Relaxed structures: Pm-3m BaZrO3(100) on R-3m Bi2Se3(0001)

5 cells of BaZrO3(100) on 6 of Bi2Se3(0001), with [010] along [1-210]; the film is strained by +2.8% and −1.1% in the plane and −0.2% along its normal. The learned potential PET-MAD placed the film on the substrate, for up to three pairs of terminations. DFT then relaxed up to 6 Å on each side of the interface, with the rest of the substrate held and the rest of the film rigid, and the same atoms of each slab alone.

The interface (25 Ba, 36 Bi, 75 O, 54 Se and 25 Zr atoms), relaxed in r2SCAN+rVV10:
215
Lattice="4.1476 0 0 0 21.5513 0 0 0 61.44" pbc="T T F"
Se 0.008 0.007 6.574
Se 2.082 3.599 6.574
Se 0.008 7.19 6.574
Se 2.082 10.782 6.574
Se 0.008 14.374 6.574
Se 2.082 17.966 6.574
Bi 2.08 1.204 8.112
Bi 0.006 4.795 8.112
Bi 2.08 8.387 8.112
Bi 0.006 11.979 8.112
Bi 2.08 15.571 8.112
Bi 0.006 19.163 8.112
Se 0.005 2.398 10.049
Se 2.079 5.99 10.049
Se 0.005 9.582 10.049
Se 2.079 13.174 10.049
Se 0.005 16.766 10.049
Se 2.079 20.358 10.049
Bi 0 0 11.968
Bi 2.074 3.592 11.968
Bi 0 7.184 11.968
Bi 2.074 10.776 11.968
Bi 0 14.368 11.968
Bi 2.074 17.959 11.968
Se 2.074 1.197 13.527
Se 0 4.789 13.527
Se 2.074 8.381 13.527
Se 0 11.973 13.527
Se 2.074 15.565 13.527
Se 0 19.157 13.527
Se 0 2.395 16.273
Se 2.074 5.987 16.273
Se 0 9.578 16.273
Se 2.074 13.17 16.273
Se 0 16.762 16.273
Se 2.074 20.354 16.273
Bi 0 0 17.832
Bi 2.074 3.592 17.832
Bi 0 7.184 17.832
Bi 2.074 10.776 17.832
Bi 0 14.368 17.832
Bi 2.074 17.959 17.832
Se 2.074 1.197 19.767
Se 0 4.789 19.767
Se 2.074 8.381 19.767
Se 0 11.973 19.767
Se 2.074 15.565 19.767
Se 0 19.157 19.767
Bi 0 2.395 21.703
Bi 2.074 5.987 21.703
Bi 0 9.578 21.703
Bi 2.074 13.17 21.703
Bi 0 16.762 21.703
Bi 2.074 20.354 21.703
Se 0 0 23.262
Se 2.074 3.592 23.262
Se 0 7.184 23.262
Se 2.074 10.776 23.262
Se 0 14.368 23.262
Se 2.074 17.959 23.262
Se 2.074 1.197 26.008
Se 0 4.789 26.008
Se 2.074 8.381 26.008
Se 0 11.973 26.008
Se 2.074 15.565 26.008
Se 0 19.157 26.008
Bi 0 2.395 27.567
Bi 2.074 5.987 27.567
Bi 0 9.578 27.567
Bi 2.074 13.17 27.567
Bi 0 16.762 27.567
Bi 2.074 20.354 27.567
Se 4.136 0 29.497
Se 2.07 3.581 29.506
Se 0.004 7.18 29.518
Se 2.073 10.782 29.517
Se 4.131 14.383 29.519
Se 2.086 17.968 29.506
Bi 2.113 1.17 31.434
Bi 4.108 4.752 31.414
Bi 2.105 8.385 31.413
Bi 4.122 11.998 31.434
Bi 2.094 15.611 31.454
Bi 4.11 19.16 31.47
Se 2.045 5.986 32.939
Se 0.007 2.387 33.008
Se 0.028 9.587 32.968
Se 2.056 13.181 32.986
Se 4.141 16.776 33.065
Se 2.072 20.356 33.05
O 0.872 3.276 36.077
O 0.857 7.577 36.083
O 0.836 11.877 36.077
O 0.886 16.183 36.07
O 0.824 20.504 36.066
Ba 2.916 1.262 36.202
Ba 2.946 5.571 36.23
Ba 2.894 9.891 36.208
Ba 2.949 14.198 36.216
Ba 2.918 18.509 36.198
O 0.849 1.168 38.123
Zr 0.856 3.364 38.105
O 0.857 5.48 38.144
Zr 0.852 7.68 38.103
O 0.848 9.797 38.141
Zr 0.848 11.986 38.102
O 0.855 14.109 38.134
Zr 0.86 16.298 38.104
O 2.936 16.263 38.146
O 0.853 18.415 38.119
Zr 0.846 20.606 38.1
O 2.918 20.557 38.141
O 2.931 3.308 38.152
O 2.927 7.631 38.161
O 2.921 11.953 38.153
O 0.857 3.311 40.243
O 0.853 7.631 40.246
O 0.848 11.947 40.244
O 0.86 16.257 40.24
O 0.846 20.559 40.238
Ba 2.926 1.202 40.26
Ba 2.926 5.516 40.262
Ba 2.926 9.818 40.261
Ba 2.926 14.123 40.26
Ba 2.926 18.44 40.258
O 0.853 1.182 42.319
Zr 0.853 3.337 42.319
O 2.926 3.337 42.319
O 0.853 5.492 42.319
Zr 0.853 7.648 42.319
O 2.926 7.648 42.319
O 0.853 9.803 42.319
Zr 0.853 11.958 42.319
O 2.926 11.958 42.319
O 0.853 14.113 42.319
Zr 0.853 16.268 42.319
O 2.926 16.268 42.319
O 0.853 18.423 42.319
Zr 0.853 20.578 42.319
O 2.926 20.578 42.319
Ba 2.926 1.182 44.413
O 0.853 3.337 44.413
Ba 2.926 5.492 44.413
O 0.853 7.648 44.413
Ba 2.926 9.803 44.413
O 0.853 11.958 44.413
Ba 2.926 14.113 44.413
O 0.853 16.268 44.413
Ba 2.926 18.423 44.413
O 0.853 20.578 44.413
O 0.853 1.182 46.507
Zr 0.853 3.337 46.507
O 2.926 3.337 46.507
O 0.853 5.492 46.507
Zr 0.853 7.648 46.507
O 2.926 7.648 46.507
O 0.853 9.803 46.507
Zr 0.853 11.958 46.507
O 2.926 11.958 46.507
O 0.853 14.113 46.507
Zr 0.853 16.268 46.507
O 2.926 16.268 46.507
O 0.853 18.423 46.507
Zr 0.853 20.578 46.507
O 2.926 20.578 46.507
Ba 2.926 1.182 48.6
O 0.853 3.337 48.6
Ba 2.926 5.492 48.6
O 0.853 7.648 48.6
Ba 2.926 9.803 48.6
O 0.853 11.958 48.6
Ba 2.926 14.113 48.6
O 0.853 16.268 48.6
Ba 2.926 18.423 48.6
O 0.853 20.578 48.6
O 0.854 1.181 50.664
Zr 0.851 3.336 50.666
O 2.927 3.334 50.688
O 0.854 5.492 50.664
Zr 0.851 7.646 50.666
O 2.927 7.645 50.688
O 0.854 9.802 50.664
Zr 0.851 11.956 50.666
O 2.927 11.955 50.688
O 0.854 14.112 50.664
Zr 0.851 16.267 50.666
O 2.927 16.265 50.688
O 0.854 18.422 50.664
Zr 0.851 20.577 50.666
O 2.927 20.575 50.688
O 0.855 3.336 52.782
O 0.855 7.646 52.782
O 0.855 11.956 52.782
O 0.855 16.266 52.782
O 0.855 20.577 52.782
Ba 2.925 1.178 52.861
Ba 2.925 5.488 52.861
Ba 2.925 9.798 52.861
Ba 2.925 14.109 52.861
Ba 2.925 18.419 52.861
O 0.855 1.184 54.721
O 0.855 5.495 54.721
O 0.855 9.805 54.721
O 0.855 14.115 54.721
O 0.855 18.425 54.721
Zr 0.851 3.33 54.753
O 2.928 3.336 54.848
Zr 0.851 7.64 54.753
O 2.928 7.646 54.848
Zr 0.851 11.951 54.753
O 2.928 11.957 54.848
Zr 0.851 16.261 54.753
O 2.928 16.267 54.848
Zr 0.851 20.571 54.753
O 2.928 20.577 54.848

The strained slab of Pm-3m BaZrO3(100) alone (25 Ba, 75 O and 25 Zr atoms), relaxed in r2SCAN+rVV10:
125
Lattice="4.1476 0 0 0 21.5513 0 0 0 32" pbc="T T F"
O 0.854 3.241 6.612
O 0.856 7.548 6.612
O 0.854 11.858 6.612
O 0.853 16.168 6.612
O 0.856 20.48 6.612
Ba 2.92 1.278 6.768
Ba 2.917 5.592 6.765
Ba 2.921 9.9 6.766
Ba 2.921 14.212 6.766
Ba 2.919 18.523 6.767
Zr 0.85 3.366 8.64
Zr 0.849 7.676 8.642
Zr 0.85 11.986 8.64
Zr 0.85 16.297 8.641
Zr 0.85 20.607 8.642
O 0.851 1.169 8.665
O 2.924 3.318 8.683
O 0.852 5.48 8.668
O 2.925 7.631 8.681
O 0.851 9.79 8.665
O 2.924 11.942 8.682
O 0.851 14.101 8.666
O 2.924 16.253 8.682
O 0.851 18.411 8.666
O 2.925 20.562 8.681
Ba 2.925 1.201 10.812
O 0.851 3.313 10.78
Ba 2.922 5.51 10.811
O 0.852 7.625 10.779
Ba 2.924 9.82 10.813
O 0.851 11.934 10.78
Ba 2.922 14.129 10.812
O 0.851 16.245 10.779
Ba 2.925 18.44 10.812
O 0.851 20.555 10.779
O 0.851 1.181 12.861
Zr 0.851 3.336 12.861
O 2.925 3.336 12.861
O 0.851 5.492 12.861
Zr 0.851 7.647 12.861
O 2.925 7.647 12.861
O 0.851 9.802 12.861
Zr 0.851 11.957 12.861
O 2.925 11.957 12.861
O 0.851 14.112 12.861
Zr 0.851 16.267 12.861
O 2.925 16.267 12.861
O 0.851 18.422 12.861
Zr 0.851 20.578 12.861
O 2.925 20.578 12.861
Ba 2.925 1.181 14.955
O 0.851 3.336 14.955
Ba 2.925 5.492 14.955
O 0.851 7.647 14.955
Ba 2.925 9.802 14.955
O 0.851 11.957 14.955
Ba 2.925 14.112 14.955
O 0.851 16.267 14.955
Ba 2.925 18.422 14.955
O 0.851 20.578 14.955
O 0.851 1.181 17.049
Zr 0.851 3.336 17.049
O 2.925 3.336 17.049
O 0.851 5.492 17.049
Zr 0.851 7.647 17.049
O 2.925 7.647 17.049
O 0.851 9.802 17.049
Zr 0.851 11.957 17.049
O 2.925 11.957 17.049
O 0.851 14.112 17.049
Zr 0.851 16.267 17.049
O 2.925 16.267 17.049
O 0.851 18.422 17.049
Zr 0.851 20.578 17.049
O 2.925 20.578 17.049
Ba 2.925 1.181 19.142
O 0.851 3.336 19.142
Ba 2.925 5.492 19.142
O 0.851 7.647 19.142
Ba 2.925 9.802 19.142
O 0.851 11.957 19.142
Ba 2.925 14.112 19.142
O 0.851 16.267 19.142
Ba 2.925 18.422 19.142
O 0.851 20.578 19.142
O 0.852 1.18 21.206
Zr 0.849 3.335 21.208
O 2.925 3.333 21.23
O 0.852 5.491 21.206
Zr 0.849 7.645 21.208
O 2.925 7.644 21.23
O 0.852 9.801 21.206
Zr 0.849 11.955 21.208
O 2.925 11.954 21.23
O 0.852 14.111 21.206
Zr 0.849 16.266 21.208
O 2.925 16.264 21.23
O 0.852 18.422 21.206
Zr 0.849 20.576 21.208
O 2.925 20.575 21.23
O 0.853 3.335 23.324
O 0.853 7.645 23.324
O 0.853 11.955 23.324
O 0.853 16.265 23.324
O 0.853 20.576 23.324
Ba 2.922 1.177 23.403
Ba 2.922 5.487 23.403
Ba 2.922 9.797 23.403
Ba 2.922 14.108 23.403
Ba 2.922 18.418 23.403
O 0.853 1.183 25.263
Zr 0.849 3.329 25.295
O 0.853 5.494 25.263
Zr 0.849 7.639 25.295
O 0.853 9.804 25.263
Zr 0.849 11.95 25.295
O 0.853 14.114 25.263
Zr 0.849 16.26 25.295
O 0.853 18.424 25.263
Zr 0.849 20.57 25.295
O 2.926 3.335 25.39
O 2.926 7.645 25.39
O 2.926 11.956 25.39
O 2.926 16.266 25.39
O 2.926 20.576 25.39

The interface (25 Ba, 36 Bi, 75 O, 54 Se and 25 Zr atoms), relaxed in r2SCAN+rVV10:
215
Lattice="4.1476 0 0 0 21.5513 0 0 0 61.44" pbc="T T F"
Se 0.008 0.007 6.695
Se 2.082 3.599 6.695
Se 0.008 7.19 6.695
Se 2.082 10.782 6.695
Se 0.008 14.374 6.695
Se 2.082 17.966 6.695
Bi 2.08 1.204 8.234
Bi 0.006 4.795 8.234
Bi 2.08 8.387 8.234
Bi 0.006 11.979 8.234
Bi 2.08 15.571 8.234
Bi 0.006 19.163 8.234
Se 0.005 2.398 10.17
Se 2.079 5.99 10.17
Se 0.005 9.582 10.17
Se 2.079 13.174 10.17
Se 0.005 16.766 10.17
Se 2.079 20.358 10.17
Bi 0 0 12.089
Bi 2.074 3.592 12.089
Bi 0 7.184 12.089
Bi 2.074 10.776 12.089
Bi 0 14.368 12.089
Bi 2.074 17.959 12.089
Se 2.074 1.197 13.648
Se 0 4.789 13.648
Se 2.074 8.381 13.648
Se 0 11.973 13.648
Se 2.074 15.565 13.648
Se 0 19.157 13.648
Se 0 2.395 16.395
Se 2.074 5.987 16.395
Se 0 9.578 16.395
Se 2.074 13.17 16.395
Se 0 16.762 16.395
Se 2.074 20.354 16.395
Bi 0 0 17.953
Bi 2.074 3.592 17.953
Bi 0 7.184 17.953
Bi 2.074 10.776 17.953
Bi 0 14.368 17.953
Bi 2.074 17.959 17.953
Se 2.074 1.197 19.889
Se 0 4.789 19.889
Se 2.074 8.381 19.889
Se 0 11.973 19.889
Se 2.074 15.565 19.889
Se 0 19.157 19.889
Bi 0 2.395 21.824
Bi 2.074 5.987 21.824
Bi 0 9.578 21.824
Bi 2.074 13.17 21.824
Bi 0 16.762 21.824
Bi 2.074 20.354 21.824
Se 0 0 23.383
Se 2.074 3.592 23.383
Se 0 7.184 23.383
Se 2.074 10.776 23.383
Se 0 14.368 23.383
Se 2.074 17.959 23.383
Se 2.074 1.197 26.13
Se 0 4.789 26.13
Se 2.074 8.381 26.13
Se 0 11.973 26.13
Se 2.074 15.565 26.13
Se 0 19.157 26.13
Bi 0 2.395 27.688
Bi 2.074 5.987 27.688
Bi 0 9.578 27.688
Bi 2.074 13.17 27.688
Bi 0 16.762 27.688
Bi 2.074 20.354 27.688
Se 4.113 0.004 29.647
Se 2.071 3.603 29.621
Se 0.005 7.196 29.598
Se 2.09 10.78 29.601
Se 4.109 14.367 29.632
Se 2.105 17.955 29.654
Bi 2.108 15.53 31.544
Bi 2.112 1.255 31.565
Bi 4.12 4.837 31.572
Bi 2.062 8.377 31.559
Bi 4.145 11.913 31.558
Bi 4.092 19.162 31.563
Se 4.113 2.453 33.136
Se 0.005 9.552 33.146
Se 2.104 13.125 33.106
Se 4.09 16.752 33.101
Se 2.109 20.392 33.1
Se 2.059 6.015 33.151
O 0.928 7.87 35.946
O 0.947 3.582 35.987
O 0.899 12.178 35.997
O 0.901 20.818 36.043
O 2.991 1.404 36.093
Zr 3.012 3.56 36.062
O 3.019 5.714 36.125
Zr 3.001 7.886 36.058
O 2.98 10.035 36.102
Zr 2.982 12.21 36.056
O 3.006 14.353 36.102
O 0.956 16.498 36.071
Zr 3.015 16.514 36.069
O 3.003 18.652 36.089
Zr 2.989 20.807 36.059
Ba 0.924 1.4 37.974
O 3.015 3.55 38.036
Ba 0.932 5.719 37.969
O 3 7.888 38.029
Ba 0.918 10.05 37.966
O 2.979 12.2 38.037
Ba 0.925 14.359 37.976
Ba 0.927 18.658 37.978
O 2.979 20.805 38.047
O 3.023 16.511 38.053
O 0.927 3.578 40.136
O 2.999 5.727 40.149
O 0.924 7.88 40.131
O 0.92 12.184 40.137
O 0.928 16.498 40.148
O 0.921 20.818 40.144
O 2.998 1.419 40.16
Zr 3 3.567 40.154
Zr 2.998 7.882 40.153
O 2.996 10.034 40.153
Zr 2.995 12.194 40.153
O 2.998 14.344 40.159
Zr 3.001 16.503 40.157
O 2.998 18.658 40.164
Zr 2.996 20.809 40.155
Ba 0.924 1.415 42.222
O 2.998 3.571 42.222
Ba 0.924 5.726 42.222
O 2.998 7.881 42.222
Ba 0.924 10.036 42.222
O 2.998 12.191 42.222
Ba 0.924 14.346 42.222
O 2.998 16.501 42.222
Ba 0.924 18.657 42.222
O 2.998 20.812 42.222
O 2.998 1.415 44.316
O 0.924 3.571 44.316
Zr 2.998 3.571 44.316
O 2.998 5.726 44.316
O 0.924 7.881 44.316
Zr 2.998 7.881 44.316
O 2.998 10.036 44.316
O 0.924 12.191 44.316
Zr 2.998 12.191 44.316
O 2.998 14.346 44.316
O 0.924 16.501 44.316
Zr 2.998 16.501 44.316
O 2.998 18.657 44.316
O 0.924 20.812 44.316
Zr 2.998 20.812 44.316
Ba 0.924 1.415 46.41
O 2.998 3.571 46.41
Ba 0.924 5.726 46.41
O 2.998 7.881 46.41
Ba 0.924 10.036 46.41
O 2.998 12.191 46.41
Ba 0.924 14.346 46.41
O 2.998 16.501 46.41
Ba 0.924 18.657 46.41
O 2.998 20.812 46.41
O 2.998 1.415 48.504
O 0.924 3.571 48.504
Zr 2.998 3.571 48.504
O 2.998 5.726 48.504
O 0.924 7.881 48.504
Zr 2.998 7.881 48.504
O 2.998 10.036 48.504
O 0.924 12.191 48.504
Zr 2.998 12.191 48.504
O 2.998 14.346 48.504
O 0.924 16.501 48.504
Zr 2.998 16.501 48.504
O 2.998 18.657 48.504
O 0.924 20.812 48.504
Zr 2.998 20.812 48.504
Ba 0.924 1.415 50.559
O 2.998 3.568 50.584
Ba 0.924 5.725 50.559
O 2.998 7.878 50.584
Ba 0.924 10.036 50.559
O 2.998 12.188 50.584
Ba 0.924 14.346 50.559
O 2.998 16.498 50.584
Ba 0.924 18.656 50.559
O 2.998 20.809 50.584
O 2.998 1.41 52.714
O 0.924 3.558 52.688
Zr 2.998 3.571 52.73
O 2.998 5.72 52.714
O 0.924 7.868 52.688
Zr 2.998 7.881 52.73
O 2.998 10.03 52.714
O 0.924 12.178 52.688
Zr 2.998 12.192 52.73
O 2.998 14.341 52.714
O 0.924 16.488 52.688
Zr 2.998 16.502 52.73
O 2.998 18.651 52.714
O 0.924 20.799 52.688
Zr 2.998 20.812 52.73
Ba 0.93 1.419 54.598
Ba 0.93 5.729 54.598
Ba 0.93 10.039 54.598
Ba 0.93 14.349 54.598
Ba 0.93 18.66 54.598
O 2.99 3.562 54.761
O 2.99 7.873 54.761
O 2.99 12.183 54.761
O 2.99 16.493 54.761
O 2.99 20.803 54.761

The strained slab of Pm-3m BaZrO3(100) alone (25 Ba, 75 O and 25 Zr atoms), relaxed in r2SCAN+rVV10:
125
Lattice="4.1476 0 0 0 21.5513 0 0 0 32" pbc="T T F"
O 0.917 3.604 6.611
O 0.916 7.914 6.611
O 0.916 12.225 6.611
O 0.916 16.535 6.611
O 0.916 20.845 6.611
O 2.99 1.455 6.735
Zr 2.989 3.539 6.702
O 2.99 5.766 6.735
Zr 2.989 7.85 6.702
O 2.99 10.076 6.735
Zr 2.989 12.16 6.702
O 2.99 14.386 6.735
Zr 2.989 16.471 6.702
O 2.99 18.697 6.735
Zr 2.989 20.781 6.702
Ba 0.915 1.405 8.592
Ba 0.914 5.715 8.591
Ba 0.915 10.025 8.592
Ba 0.915 14.335 8.59
Ba 0.915 18.646 8.591
O 2.99 3.588 8.672
O 2.99 7.898 8.672
O 2.99 12.208 8.672
O 2.99 16.519 8.672
O 2.99 20.829 8.672
O 2.99 1.428 10.792
O 0.916 3.586 10.77
Zr 2.99 3.572 10.788
O 2.99 5.738 10.792
O 0.916 7.896 10.77
Zr 2.99 7.882 10.788
O 2.99 10.048 10.792
O 0.916 12.206 10.77
Zr 2.99 12.193 10.788
O 2.99 14.358 10.792
O 0.916 16.517 10.77
Zr 2.99 16.503 10.788
O 2.99 18.669 10.792
O 0.916 20.827 10.77
Zr 2.99 20.813 10.788
Ba 0.916 1.424 12.854
O 2.99 3.579 12.854
Ba 0.916 5.735 12.854
O 2.99 7.89 12.854
Ba 0.916 10.045 12.854
O 2.99 12.2 12.854
Ba 0.916 14.355 12.854
O 2.99 16.51 12.854
Ba 0.916 18.666 12.854
O 2.99 20.821 12.854
O 2.99 1.424 14.948
O 0.916 3.579 14.948
Zr 2.99 3.579 14.948
O 2.99 5.735 14.948
O 0.916 7.89 14.948
Zr 2.99 7.89 14.948
O 2.99 10.045 14.948
O 0.916 12.2 14.948
Zr 2.99 12.2 14.948
O 2.99 14.355 14.948
O 0.916 16.51 14.948
Zr 2.99 16.51 14.948
O 2.99 18.666 14.948
O 0.916 20.821 14.948
Zr 2.99 20.821 14.948
Ba 0.916 1.424 17.042
O 2.99 3.579 17.042
Ba 0.916 5.735 17.042
O 2.99 7.89 17.042
Ba 0.916 10.045 17.042
O 2.99 12.2 17.042
Ba 0.916 14.355 17.042
O 2.99 16.51 17.042
Ba 0.916 18.666 17.042
O 2.99 20.821 17.042
O 2.99 1.424 19.136
O 0.916 3.579 19.136
Zr 2.99 3.579 19.136
O 2.99 5.735 19.136
O 0.916 7.89 19.136
Zr 2.99 7.89 19.136
O 2.99 10.045 19.136
O 0.916 12.2 19.136
Zr 2.99 12.2 19.136
O 2.99 14.355 19.136
O 0.916 16.51 19.136
Zr 2.99 16.51 19.136
O 2.99 18.666 19.136
O 0.916 20.821 19.136
Zr 2.99 20.821 19.136
Ba 0.916 1.424 21.191
O 2.99 3.577 21.216
Ba 0.916 5.734 21.191
O 2.99 7.887 21.216
Ba 0.916 10.044 21.191
O 2.99 12.197 21.216
Ba 0.916 14.355 21.191
O 2.99 16.507 21.216
Ba 0.916 18.665 21.191
O 2.99 20.818 21.216
O 2.99 1.419 23.347
O 0.916 3.567 23.32
O 2.99 5.729 23.347
O 0.916 7.877 23.32
O 2.99 10.039 23.347
O 0.916 12.187 23.32
O 2.99 14.35 23.347
O 0.916 16.497 23.32
O 2.99 18.66 23.347
O 0.916 20.808 23.32
Zr 2.99 3.58 23.363
Zr 2.99 7.89 23.363
Zr 2.99 12.201 23.363
Zr 2.99 16.511 23.363
Zr 2.99 20.821 23.363
Ba 0.922 1.428 25.23
Ba 0.922 5.738 25.23
Ba 0.922 10.048 25.23
Ba 0.922 14.358 25.23
Ba 0.922 18.669 25.23
O 2.982 3.571 25.393
O 2.982 7.882 25.393
O 2.982 12.192 25.393
O 2.982 16.502 25.393
O 2.982 20.812 25.393
